Relaxed structures: amorphous Ta77Zn23 oxide

A learned potential made each cell by melting and quenching, and DFT then relaxed it at 0 K.

A cell of the glass, with its volume free (O67Ta24Zn7), relaxed in r2SCAN+rVV10:
98
Lattice="11.219 0 0 0 11.219 0 0 0 11.219" pbc="T T T"
O 3.414 2.096 0.124
O 0.78 3.925 0.213
O 7.204 10.692 0.236
Ta 5.504 9.94 0.492
O 2.064 6.313 0.731
Ta 8.933 10.065 0.858
O 10.447 1.886 1.196
O 4.531 0.056 1.349
Zn 7.307 7.386 1.361
O 1.634 0.191 1.52
O 7.658 5.637 1.877
Ta 3.117 1.282 1.971
O 10.365 10.411 2.043
O 5.868 8.962 2.064
Zn 0.783 3.984 2.207
O 3.086 8.426 2.286
O 8.391 8.73 2.375
Ta 0.053 0.918 2.485
Ta 1.997 6.956 2.526
O 3.964 2.899 2.634
O 0.273 7.487 2.636
O 10.265 4.538 2.822
O 7.745 11.18 2.849
O 1.455 2.244 2.91
O 2.311 4.986 2.968
Ta 8.494 4.603 3.126
O 7.835 2.828 3.191
Zn 10.502 8.884 3.423
Zn 3.797 9.626 3.453
O 3.466 0.407 3.671
Ta 7.094 9.479 3.77
O 10.026 1.207 3.934
Ta 3.617 4.018 4.133
O 0.536 10.427 4.133
Ta 8.137 1.257 4.236
O 5.109 5.191 4.185
O 6.744 7.686 4.373
O 5.432 10.199 4.359
O 2.387 7.053 4.526
O 8.093 5.374 4.838
O 9.684 7.908 4.938
O 6.365 1.267 5.007
O 4.187 2.533 5.232
O 8.004 10.318 5.249
Ta 4.592 0.671 5.315
O 3.09 9.601 5.43
O 2.334 4.329 5.533
Ta 6.104 6.26 5.485
Ta 1.309 10.413 5.781
O 10.68 5.15 5.864
O 8.698 2.201 5.952
O 2.479 0.773 6.104
Ta 9.34 6.561 6.074
O 4.656 7.204 6.084
Ta 2.703 7.742 6.191
O 1.012 8.698 6.491
O 5.714 4.686 6.713
Ta 0.99 4.678 6.854
O 7.519 6.815 6.877
O 0.823 2.774 7.009
O 4.91 11.178 7.041
Zn 7.637 9.988 7.129
O 0.233 0.138 7.156
O 2.153 6.239 7.254
O 10.264 7.058 7.618
Ta 1.811 1.402 7.845
Ta 8.354 2.229 7.759
O 8.658 0.271 7.954
O 3.491 8.395 8.038
O 6.492 2.361 8.082
O 8.224 4.224 8.097
O 6.113 9.163 8.172
Ta 6.401 4.398 8.394
O 3.314 2.447 8.464
O 8.529 8.852 8.515
O 2.68 10.938 8.484
Ta 4.331 10.051 8.587
O 0.644 4.644 8.734
Zn 3.824 6.673 8.793
O 5.793 6.208 8.929
Ta 10.371 0.095 8.953
O 9.699 2.206 9.114
Ta 7.083 7.692 9.13
O 10.977 9.545 9.066
Ta 10.121 7.835 9.39
O 0.716 1.194 9.466
O 3.185 5.203 9.715
O 8.556 6.626 9.674
O 5.153 0.374 9.805
Ta 4.507 2.131 9.88
O 5.619 3.645 10.041
O 0.382 6.917 10.048
Ta 1.474 5.365 10.394
O 4.332 9.257 10.381
Zn 10.888 2.563 10.639
O 9.702 11.184 10.702
O 6.639 8.151 10.901
O 9.493 8.576 11.163

A cell of the glass, with its volume free (O67Ta24Zn7), relaxed in r2SCAN+rVV10:
98
Lattice="10.8428 0 0 0 10.8428 0 0 0 10.8428" pbc="T T T"
O 7.714 1.386 0.046
O 3.808 0.022 0.189
Ta 2.932 6.812 0.213
Ta 9.093 5.638 0.392
O 10.071 7.408 0.38
O 10.759 4.726 0.518
O 3.396 8.595 0.649
O 1.943 2.656 0.728
O 0.956 9.874 0.659
Zn 6.559 2.964 0.807
O 8.247 4.027 0.814
O 4.653 2.427 1.115
Ta 10.135 9.071 1.186
O 10.245 2.116 1.259
Ta 5.039 9.822 1.347
Ta 1.45 4.308 1.568
O 1.671 6.324 1.583
Zn 7.394 7.867 1.561
O 3.33 4.495 2.14
O 5.568 8.134 2.073
O 8.483 9.431 2.055
O 6.278 -0.001 2.276
O 8.638 6.348 2.292
O 3.769 10.132 2.813
O 0.035 8.536 2.893
Ta 10.064 2.315 3.037
O 6.236 3.239 2.986
O 0.726 3.724 3.138
O 8.352 1.414 3.202
Ta 4.389 3.337 3.173
Zn 1.659 7.555 3.222
O 0.23 0.795 3.5
O 3.487 7.239 3.499
O 6.339 6.171 3.646
O 9.004 3.968 3.655
O 3.436 1.851 3.778
Ta 7.342 10.673 3.935
Ta 8.11 5.602 3.997
Ta 5.152 7.665 4.116
O 6.766 8.901 4.242
Ta 3.603 0.014 4.543
Zn 7.461 2.721 4.502
Zn 9.888 8.249 4.624
O 9.143 10.155 4.641
O 5.571 0.49 4.656
O 4.435 4.366 4.807
O 0.74 6.932 4.865
O 1.803 10.45 5.059
O 4.3 9.125 5.227
Ta 10.807 0.169 5.324
O 10.036 2.045 5.435
O 7.21 4.473 5.417
O 8.823 6.7 5.372
O 7.5 1.146 5.732
O 5.172 6.83 5.949
Ta 5.532 4.796 6.327
O 3.878 0.794 6.449
O 10.566 9.261 6.395
Ta 1.321 6.914 6.607
Ta 5.871 0.992 6.746
O 5.563 2.933 6.749
O 9.959 4.541 6.817
O 2.699 8.061 6.827
O 0.604 0.921 7.033
O 2.165 5.303 6.954
O 5.931 9.861 7.063
Ta 10.503 2.734 7.257
Ta 4.584 8.578 7.299
Ta 8.897 6.026 7.548
Zn 2.409 0.529 7.659
O 6.997 5.548 7.691
O 10.676 7.044 7.771
O 1.334 3.179 8.035
O 4.522 5.074 8.038
O 8.64 10.612 8.008
O 8.415 7.829 8.082
Ta 9.804 9.17 8.215
Ta 2.803 4.302 8.512
O 3.555 9.701 8.521
O 6.332 1.003 8.6
O 5.316 7.506 8.598
O 9.458 2.43 8.695
O 0.695 9.541 8.894
O 3.787 2.756 9.089
O 9.1 5.395 9.299
O 2.072 0.766 9.563
Ta 6.08 5.846 9.561
O 2.114 7.628 9.621
Ta 7.537 10.829 9.724
O 6.22 4.111 10.026
O 2.331 5.015 10.142
Ta 2.234 9.668 10.059
O 9.178 9.711 10.225
Zn 9.262 2.621 10.572
O 6.272 9.734 10.605
Ta 3.352 1.852 10.68
O 4.645 6.138 10.806
O 7.34 6.658 10.778

A cell of the glass, with its volume free (O67Ta24Zn7), relaxed in r2SCAN+rVV10:
98
Lattice="10.9169 0 0 0 10.9169 0 0 0 10.9169" pbc="T T T"
O 9.627 7.259 0.022
O 9.468 1.188 0.063
Ta 2.533 1.436 0.19
Ta 5.125 10.027 0.323
O 3.514 3.042 0.406
O 1.255 7.641 0.418
Ta 4.849 4.511 0.545
O 3.435 5.88 0.482
O 4.007 8.483 0.463
Ta 8.072 6.468 0.76
O 9.973 3.452 1.055
Zn 0.482 9.33 1.138
O 3.732 0.1 1.256
O 6.149 5.749 1.394
O 5.826 3.163 1.518
O 6.4 9.506 1.544
O 9.65 10.041 1.549
Zn 10.523 1.037 1.746
Ta 2.835 7.504 1.676
O 1.611 1.18 1.957
O 7.248 0.817 2.384
O 8.843 5.566 2.376
O 2.106 9.198 2.368
O 8.287 7.956 2.527
Ta 8.087 9.925 2.604
Ta 9.617 3.74 2.784
O 2.121 6.238 2.93
O 4.412 7.388 2.943
Ta 2.878 0.068 3.126
Ta 6.046 2.117 3.089
O 7.819 3.259 3.294
Zn 5.692 5.658 3.261
O 4.293 1.431 3.356
O 9.989 1.837 3.45
O 0.338 4.243 3.513
O 9.242 10.361 4.019
O 10.634 6.786 4.08
O 4.039 9.796 4.05
O 5.644 3.996 4.194
Ta 8.771 6.891 4.182
O 6.671 6.974 4.262
Ta 5.318 8.39 4.344
O 6.721 9.701 4.319
O 1.586 0.225 4.469
Ta 1.253 5.614 4.544
O 6.615 1.792 4.962
O 8.402 5.182 4.987
Ta 9.788 0.849 5.197
O 2.64 4.376 5.233
Ta 7.25 3.66 5.293
O 8.926 8.096 5.613
O 2.018 7.027 5.721
O 8.982 2.682 5.8
Zn 6.617 0.034 5.88
O 0.075 4.946 6.044
O 4.722 7.92 6.035
O 0.32 1.835 6.085
O 10.785 10.239 6.183
O 8.483 0.14 6.41
O 3.014 1.729 6.363
Ta 1.811 0.328 6.463
O 2.683 9.551 6.831
O 6.474 4.008 6.945
Ta 10.448 3.46 7.018
Ta 3.024 3.709 6.983
Ta 3.052 7.713 7.099
Ta 9.335 9.251 7.143
O 5.601 0.518 7.377
O 3.349 5.505 7.61
O 7.453 8.955 7.595
O 1.386 3.526 7.767
O 9.007 4.461 7.895
O 1.18 0.521 8.195
O 6.928 6.283 8.195
O 10.18 7.866 8.183
O 4.299 2.935 8.268
O 4.511 7.596 8.559
O 10.106 2.377 8.668
Ta 7.305 4.494 8.675
O 1.921 7.479 8.71
Ta 6.353 8.014 8.792
O 9.607 10.324 8.784
Ta 5.25 1.441 8.877
O 6.939 2.586 9.168
Ta 10.718 0.702 9.543
Zn 3.466 6.16 9.458
O 5.7 9.721 9.478
O 0.301 5.344 9.607
O 3.633 0.667 9.693
Ta 0.242 7.127 9.687
O 5.466 4.732 9.787
Zn 10.607 3.66 10.191
O 1.078 2.287 10.333
O 8.1 5.026 10.468
O 7 7.61 10.527
O 5.933 0.932 10.769
Zn 7.689 1.586 10.784
O 1.027 10.704 10.753

A cell of the glass, with its volume free (O68Ta24Zn8), relaxed in r2SCAN+rVV10:
100
Lattice="11.0807 0 0 0 11.0807 0 0 0 11.0807" pbc="T T T"
Zn 5.122 7.435 0.036
Ta 9.865 0.914 0.132
O 2.329 0.132 0.207
O 7.104 7.777 0.204
O 8.584 10.625 0.24
O 5.764 5.457 0.394
O 2.866 3.052 0.733
O 1.346 8.554 0.808
O 9.757 7.832 1.233
O 8.829 2.249 1.281
Ta 4.782 3.971 1.317
O 8.464 5.347 1.377
Ta 7.782 9.24 1.381
Ta 1.88 1.558 1.482
O 4.287 7.915 1.652
O 0.037 0.687 1.824
Zn 1.553 4.778 1.782
O 3.44 5.382 1.844
O 6.302 10.03 1.829
O 6.582 3.586 1.967
O 0.427 6.402 2.024
Ta 8.335 3.626 2.545
Ta 9.608 6.46 2.678
Zn 1.019 8.373 2.68
O 9.04 10.082 2.696
O 2.885 0.799 2.778
O 1.315 3.149 2.837
O 7.764 7.717 2.869
O 10.171 4.407 2.975
O 4.417 3.341 3.138
Ta 3.978 6.828 3.068
Ta 10.37 10.939 3.593
O 5.57 5.614 3.666
O 8.12 5.398 3.787
O 2.341 7.522 3.797
O 0.731 9.866 3.801
Zn 4.131 0.625 4.09
O 7.941 2.572 4.096
O 10.534 1.707 4.193
O 10.029 7.249 4.278
O 5.134 7.849 4.283
Ta 6.965 6.925 4.374
Ta 0.257 3.372 4.461
O 3.353 5.521 4.784
Ta 4.627 4.045 4.916
O 5.152 10.544 5.098
O 0.672 5.374 5.166
O 4.224 2.145 5.263
O 9.456 10.545 5.298
O 9.74 3.875 5.553
Zn 9.731 5.814 5.564
Ta 1.885 6.722 5.616
O 7.026 8.479 5.593
O 1.48 2.733 5.74
O 6.366 4.059 5.772
Ta 8.062 2.849 5.983
Ta 5.242 8.985 5.984
O 7.915 6.297 6.078
O 0.84 8.196 6.198
O 3.311 8.497 6.197
O 2.538 0.205 6.295
O 6.957 1.435 6.608
Ta 2.959 2.116 6.844
O 3.705 3.937 6.767
O 9.5 1.779 6.905
O 5.237 6.49 6.897
Ta 1.897 9.667 6.994
Ta 9.544 11.025 7.063
O 2.343 6.207 7.371
Ta 6.839 5.504 7.481
O 0.177 10.418 7.528
O 8.109 4.015 7.567
O 5.399 9.72 7.767
O 4.567 1.462 7.94
O 8.022 10.455 7.932
Ta 6.231 0.334 8.03
Ta 3.926 5.743 8.318
O 2.098 2.282 8.543
O 5.516 4.517 8.528
O 0.025 4.075 8.75
O 2.51 9.671 8.761
O 7.358 6.52 8.926
Zn 9.324 3.539 9.014
Zn 4.602 2.881 9.283
O 3.147 4.408 9.491
O 4.171 7.081 9.518
O 0.555 8.057 9.63
O 6.547 0.85 9.714
O 9.227 1.739 9.705
Ta 1.363 3.585 9.854
O 7.81 4.053 10.223
O 9.565 6.234 10.287
O 11.013 10.719 10.257
Ta 1.476 9.748 10.407
Zn 7.189 2.296 10.81
Ta 7.653 5.855 10.755
O 1.053 5.28 10.938
O 0.501 2.312 11.021
Ta 0.029 6.963 11.04
O 5.25 2.726 11.05

A cell of the glass, with its volume free (O67Ta24Zn7), relaxed in r2SCAN+rVV10:
98
Lattice="11.2183 0 0 0 11.2183 0 0 0 11.2183" pbc="T T T"
O 4.701 7.906 0.083
O 10.862 1.486 0.268
O 3.057 10.67 0.34
O 9.162 3.465 0.419
O 3.09 4.286 0.429
Ta 0.397 6.508 0.412
O 2.212 6.752 0.379
Ta 1.05 0.271 0.462
O 8.81 9.175 0.935
O 2.145 1.981 1.072
O 6.513 4.017 1.186
Ta 4.052 9.322 1.156
Ta 7.393 10.375 1.484
O 0.494 4.902 1.566
O 11.003 7.733 1.649
Ta 8.21 4.471 1.663
O 8.596 6.351 1.696
O 4.494 6.066 1.92
O 8.006 0.771 1.971
O 5.464 10.163 1.974
Ta 1.658 3.545 2.105
O 0.912 10.59 2.076
O 2.926 8.733 2.471
Ta 9.057 8.077 2.567
O 2.977 4.281 3.127
O 7.611 9.207 3.089
Ta 1.077 8.939 3.235
O 8.55 3.69 3.269
O 0.566 2.638 3.353
Zn 8.7 1.834 3.466
O 10.353 9.101 3.547
Ta 4.354 5.573 3.745
O 1.279 7.111 3.856
O 5.635 4.259 4.153
O 5.405 7.147 4.339
O 8.694 7.103 4.295
O 9.312 0.339 4.479
O 7.027 1.527 4.829
O 1.386 9.799 4.774
O 2.546 2.634 5.16
O 3.171 5.975 5.177
Zn 10.79 10.439 5.224
Ta 0.468 2.765 5.308
O 0.676 4.686 5.337
O 6.291 9.992 5.527
O 9.88 2.865 5.567
Ta 6.043 3.003 5.577
Ta 7.88 11.062 5.635
Ta 1.306 6.436 5.652
O 10.974 7.56 5.815
Ta 5.665 8.12 5.914
O 9.088 9.557 6.047
O 0.38 0.85 6.054
Ta 9.115 7.543 6.06
O 4.859 1.613 6.276
O 4.573 4.033 6.63
O 7.272 7.761 6.706
O 4.202 9.179 6.657
O 7.168 3.635 6.805
Ta 3.221 2.634 6.866
Zn 9.029 3.84 6.899
Zn 4.626 11.012 6.85
O 9.216 5.821 6.984
O 1.988 7.701 7.01
O 7.884 0.538 7.347
O 1.217 2.783 7.288
O 4.927 6.947 7.325
O 2.85 0.788 7.522
O 0.679 5.737 7.729
Ta 0.864 0.893 7.935
O 0.249 10.241 7.954
Ta 3.395 7.998 8.125
O 9.669 7.876 8.181
Zn 4.697 5.151 8.261
Ta 10.39 6.026 8.628
O 5.522 11.181 8.603
O 3.256 3.496 8.72
O 9.71 4.064 8.687
O 10.616 1.605 8.888
Ta 10.448 9.345 9.246
O 3.207 9.473 9.168
Ta 7.265 0.292 9.255
O 3.396 6.498 9.354
O 8.907 10.349 9.363
Zn 3.863 0.017 9.72
O 1.915 1.054 9.834
O 7.39 2.02 9.828
O 11.2 7.546 9.965
Ta 10.414 3.067 10.229
O 5.286 4.97 10.163
O 0.975 3.49 10.318
Ta 2.87 2.793 10.421
O 10.496 5.317 10.51
O 4.5 1.876 10.612
O 0.277 10.09 10.661
Zn 6.071 3.113 10.766
O 6.764 10.635 10.897
Ta 4.061 6.027 11.215

A cell of the glass, with its volume free (O67Ta24Zn7), relaxed in r2SCAN+rVV10:
98
Lattice="11.0652 0 0 0 11.0652 0 0 0 11.0652" pbc="T T T"
Ta 0.303 6.818 0.118
Ta 7.721 2.062 0.365
O 5.747 2.309 0.429
O 1.389 5.247 0.74
Ta 2.27 10.673 0.661
O 7.692 3.99 0.878
O 3.788 0.794 1.03
O 9.498 2.352 1.014
O 4.181 6.479 1.025
O 1.19 1.583 1.063
Ta 5.789 4.909 1.174
O 9.958 5.755 1.39
O 3.981 4.053 1.47
O 2.981 8.978 1.49
O 7.494 0.649 1.682
O 0.565 7.751 1.759
O 9.4 9.253 1.805
O 6.66 6.368 1.949
Ta 9.437 4.089 2.001
Ta 2.702 5.399 2.009
Zn 4.738 2.179 2.239
O 1.528 10.621 2.577
O 6.024 3.663 2.707
O 6.805 8.989 2.712
Ta 8.201 10.257 2.711
Ta 0.547 1.384 2.842
O 10.886 3.227 3.008
O 10.081 0.444 3.195
O 2.689 6.941 3.22
Zn 10.32 7.145 3.19
Ta 1.948 8.691 3.207
O 2.063 4.347 3.374
O 8.404 4.425 3.476
Ta 6.826 7.269 3.696
O 4.204 1.334 3.782
O 8.59 7.104 4.177
O 0.337 8.567 4.189
O 1.677 1.856 4.317
O 7.396 1.957 4.367
O 10.797 5.555 4.373
Ta 6.813 3.651 4.497
O 5.99 5.724 4.482
O 3.095 9.377 4.562
O 8.505 10.063 4.599
Ta 0.79 4.062 4.929
Zn 10.411 10.011 4.878
O 5.94 8.264 5.103
Ta 3.459 2.185 5.21
O 5.017 3.382 5.228
O 5.845 11.027 5.549
Zn 7.744 0.461 5.552
O 10.761 2.684 5.619
Zn 9.237 5.693 5.597
Zn 4.355 5.291 5.716
O 2.59 3.889 5.751
Ta 4.298 8.676 5.868
O 7.874 4.227 6.119
O 3.634 7.027 6.168
O 11.033 11.003 6.316
O 0.494 4.874 6.738
O 3.683 1.175 6.763
O 8.644 1.517 6.899
Ta 10.544 1.486 7.15
O 9.323 6.832 7.162
Ta 5.429 0.376 7.256
O 6.293 2.131 7.481
O 5.153 4.963 7.477
O 4.416 9.658 7.452
O 7.018 10.338 7.813
Ta 7.902 3.206 7.852
O 9.816 3.364 8.024
O 1.081 2.315 8.148
Ta 0.594 4.269 8.518
O 7.942 4.976 8.795
O 2.346 4.865 8.869
Ta 8.922 6.582 8.885
O 10.323 0.79 9.011
Ta 4.286 5.031 9.024
O 7.541 7.894 9.148
O 4.158 6.937 9.33
O 5.398 0.255 9.445
O 4.185 3.062 9.402
O 10.666 5.684 9.471
Ta 6.847 9.607 9.537
O 7.861 2.221 9.607
O 2.481 1.033 9.989
Ta 0.614 1.534 10.07
Ta 4.357 1.504 10.337
O 0.234 3.319 10.305
O 9.93 7.82 10.298
O 3.091 9.736 10.271
O 5.692 4.963 10.377
O 1.84 7.503 10.485
O 8.159 10.43 10.488
Ta 3.815 8.036 10.819
O 5.52 8.88 10.756
O 0.486 10.63 10.941
Zn 9.88 9.657 10.997
